Relaxed structures from a DFT study of these cases:
- 1,2,4-triazole adsorbed on amorphous SiO2 with 4.1 OH per nm²
- the reaction OH* + triazole → C2H2N3* + H2O (triazole = 1,2,4-triazole) on amorphous SiO2 with 4.1 OH per nm²
- the reaction triazole → C2H2N3* + H* (by N-H scission, opening one of the surface's Si-O bonds; triazole = 1,2,4-triazole) on amorphous SiO2 with 4.1 OH per nm²

They can include metastable forms and reference structures, such as a clean host or a free molecule. Learned potentials proposed many of the starting structures, and made any amorphous part.

A slab (C2H13N3O59Si29), relaxed in r2SCAN+rVV10 with the first 34 atoms held:
106
Lattice="12.0481 0 0 -0.1842 12.0409 0 0 0 30" pbc="T T F"
H 6.495 8.504 6
H 1.397 2.37 6.221
H 5.891 4.253 6.189
H 11.44 11.547 6.236
O 0.269 11.59 6.618
O 0.771 2.226 6.933
O 8.161 3.645 7.092
H 10.634 4.226 7.212
Si 6.606 3.958 7.436
Si 6.571 8.685 7.449
Si 0.771 0.764 7.654
O 7.192 10.182 7.744
H 2.94 4.14 7.884
Si 9.444 3.98 8.027
O 5.941 2.668 8.148
O 7.549 7.546 8.092
O 5.076 8.57 8.086
O 2.237 0.405 8.21
O 6.488 5.182 8.481
O 9.145 0.083 8.704
O 11.695 0.874 8.784
O 9.067 5.368 8.81
O 3.884 10.753 8.875
O 9.703 2.679 8.951
Si 7.654 6.183 8.968
Si 7.948 10.878 9.001
Si 3.326 0.06 9.347
Si 10.2 1.178 9.301
Si 4.285 9.267 9.312
O 8.806 9.659 9.647
O 2.968 8.441 9.835
O 6.863 11.426 10.101
O 5.329 9.28 10.562
O 2.308 11.819 10.685
Si 3.01 4.298 9.331
O 2.992 5.892 9.472
O 4.469 1.167 9.658
Si 5.361 2.518 9.669
O 4.383 3.754 9.984
O 1.807 3.582 10.153
O 7.323 6.414 10.537
Si 2.843 7.024 10.584
O 6.514 2.619 10.821
O 10.352 1.098 10.896
Si 9.196 9.473 11.218
O 1.407 6.787 11.309
O 10.68 9.987 11.524
O 11.731 3.291 11.551
O 4.133 7.033 11.581
O 9.032 3.201 11.729
Si 1.303 3.309 11.67
O 8.998 7.96 11.71
Si 7.11 11.499 11.704
Si 10.44 2.387 11.875
Si 4.963 8.403 11.915
O 7.977 0.869 12.037
Si 7.613 2.442 12.003
Si 7.657 7.079 11.967
Si 2.01 0.277 12.145
O 8.184 10.371 12.107
O 1.942 1.91 12.219
O 0.335 11.768 12.351
O 6.411 7.997 12.488
O 1.714 4.562 12.647
O 5.87 11.345 12.73
Si 1.196 6.109 12.778
Si 11.459 10.551 12.821
O 3.985 9.264 12.862
O 7.951 6.053 13.173
O 2.772 11.619 13.261
O 10.661 1.822 13.359
O 11.749 6.097 13.418
O 0.256 9.292 13.368
O 7.178 2.765 13.529
O 1.991 7.162 13.74
O 10.421 11.209 13.923
Si 3.376 10.283 13.966
Si 10.286 0.681 14.42
Si 1.197 8.442 14.392
Si 5.954 11.298 14.382
H 8.011 10.408 14.495
Si 8.266 6.478 14.727
O 9.736 7.19 14.745
O 8.77 0.923 14.87
Si 7.41 1.864 14.886
Si 11.222 6.59 14.901
O 2.303 9.495 14.895
O 7.13 10.278 14.862
O 4.574 10.708 14.944
O 6.245 0.752 14.955
H 7.047 8.356 15.134
O 7.139 7.419 15.362
N 0.627 1.01 15.498
O 0.179 7.757 15.453
O 8.381 5.128 15.632
N 11.325 1.115 15.77
O 11.082 5.361 15.944
H 2.193 2.29 16.049
H 7.595 3.732 16.049
H 9.289 5.011 15.971
C 1.133 2.083 16.061
O 7.39 2.781 16.187
H 11.756 4.713 16.229
C 11.131 2.268 16.456
N 0.219 2.903 16.661
H 10.149 2.598 16.766

A slab (H12O60Si29), relaxed in r2SCAN+rVV10 with the first 34 atoms held:
101
Lattice="12.0481 0 0 -0.1842 12.0409 0 0 0 30" pbc="T T F"
H 6.495 8.504 6
H 1.397 2.37 6.221
H 5.891 4.253 6.189
H 11.44 11.547 6.236
O 0.269 11.59 6.618
O 0.771 2.226 6.933
O 8.161 3.645 7.092
H 10.634 4.226 7.212
Si 6.606 3.958 7.436
Si 6.571 8.685 7.449
Si 0.771 0.764 7.654
O 7.192 10.182 7.744
H 2.94 4.14 7.884
Si 9.444 3.98 8.027
O 5.941 2.668 8.148
O 7.549 7.546 8.092
O 5.076 8.57 8.086
O 2.237 0.405 8.21
O 6.488 5.182 8.481
O 9.145 0.083 8.704
O 11.695 0.874 8.784
O 9.067 5.368 8.81
O 3.884 10.753 8.875
O 9.703 2.679 8.951
Si 7.654 6.183 8.968
Si 7.948 10.878 9
Si 3.326 0.06 9.346
Si 10.2 1.178 9.301
Si 4.285 9.267 9.312
O 8.806 9.659 9.647
O 2.968 8.441 9.835
O 6.863 11.426 10.101
O 5.329 9.28 10.562
O 2.308 11.819 10.685
Si 3.017 4.295 9.329
O 3.016 5.892 9.454
O 4.471 1.165 9.66
Si 5.367 2.515 9.67
O 4.385 3.747 9.988
O 1.809 3.596 10.157
O 7.322 6.419 10.536
Si 2.854 7.018 10.568
O 6.529 2.624 10.811
O 10.353 1.095 10.902
Si 9.196 9.473 11.215
O 1.41 6.78 11.272
O 11.73 3.278 11.549
O 10.682 9.995 11.501
O 4.136 7.026 11.574
Si 1.298 3.308 11.669
O 9.001 7.96 11.715
Si 7.107 11.491 11.705
O 9.042 3.182 11.774
Si 10.452 2.365 11.912
Si 4.961 8.4 11.91
O 7.966 0.862 12.033
Si 7.61 2.435 12.011
Si 7.655 7.082 11.966
Si 2.011 0.279 12.142
O 8.179 10.362 12.103
O 1.947 1.913 12.218
O 0.335 11.779 12.374
O 6.407 7.998 12.489
O 1.689 4.568 12.65
Si 1.18 6.119 12.739
O 5.864 11.324 12.725
O 3.964 9.254 12.846
Si 11.428 10.57 12.813
O 7.94 6.052 13.171
O 11.714 6.14 13.34
O 2.765 11.62 13.268
O 10.725 1.831 13.404
O 0.228 9.308 13.363
O 7.136 2.757 13.524
O 1.965 7.168 13.712
O 10.372 11.218 13.885
Si 3.37 10.273 13.956
Si 1.174 8.448 14.366
Si 5.952 11.278 14.378
Si 10.306 0.698 14.47
H 8.015 10.415 14.488
Si 8.234 6.463 14.731
O 8.747 0.926 14.806
Si 11.195 6.6 14.83
O 9.704 7.182 14.758
Si 7.388 1.848 14.875
O 2.282 9.495 14.882
O 7.135 10.263 14.855
O 4.574 10.671 14.936
O 6.227 0.728 14.95
H 7.029 8.346 15.129
O 7.111 7.409 15.365
O 0.153 7.747 15.421
O 8.339 5.114 15.634
O 11.261 0.958 15.751
O 11.11 5.306 15.823
H 11.83 4.675 15.877
H 9.245 4.925 15.927
H 7.539 3.698 16.069
O 7.326 2.751 16.186
H 11.173 0.398 16.523
